Crystal record: LaNb2Al4 (I4/mmm)

This crystal was built from YNb2Al4 (I4/mmm; itself a constructed crystal) by replacing Y by La.

Method
PBEsol: plane-wave DFT (our DFT code), gave the structure
MACE-MPA-0: machine-learned potential, relaxed for itself
r2SCAN: meta-GGA DFT (our DFT code), relaxed for itself

Computing times, on virtual CPUs of a shared AMD EPYC server
Method | k-points | One run
PBEsol (our DFT code) | 8×8×8 | 25 s on 1 CPU
MVS (VASP) | 8×8×8 | not given
r2SCAN (our DFT code) | 8×8×8 | 17 s on 1 CPU
MACE-MPA-0 | n/a | under 1 s on 1 CPU
One run is the wall time to compute the 7-atom cell from scratch, at fixed geometry with those k-points, plus any analysis of its bands, orbitals and charges, which differs between methods.

The density of states is a broadened average over interpolated bands, and can be 20% or more from the value at the Fermi level itself.

Structure
data_LaNb2Al4
_symmetry_space_group_name_H-M 'I4/mmm'
_symmetry_Int_Tables_number 139
_cell_length_a 7.019
_cell_length_b 7.019
_cell_length_c 5.369
_cell_angle_alpha 90
_cell_angle_beta 90
_cell_angle_gamma 90
loop_
_atom_site_label
_atom_site_fract_x
_atom_site_fract_y
_atom_site_fract_z
Al1 0.3078 0.3078 0
La1 0 0 0
Nb1 0 0.5 0.25

Properties
Property | PBEsol | MACE-MPA-0 | r2SCAN
Formation energy (eV/atom) | −0.358 | −0.390 | −0.403
Volume per atom (Å³) | 18.89 | 19.44 | 19.40
Bulk modulus (GPa) | 108 | 105 | 105
Density of states at E_F (states/eV per atom) | 0.80 | n/a | 0.80
Shear modulus (GPa) | 57 | 58 | 58
Debye temperature from elasticity (K) | 405 | 409 | 409
Highest phonon at Γ (cm⁻¹) | 337 | 263 | 339

It has no band gap in PBEsol, and the states at the Fermi level are mainly Nb d and Al p.

Stability
At 0 K, PBEsol finds no imaginary vibration at the zone centre.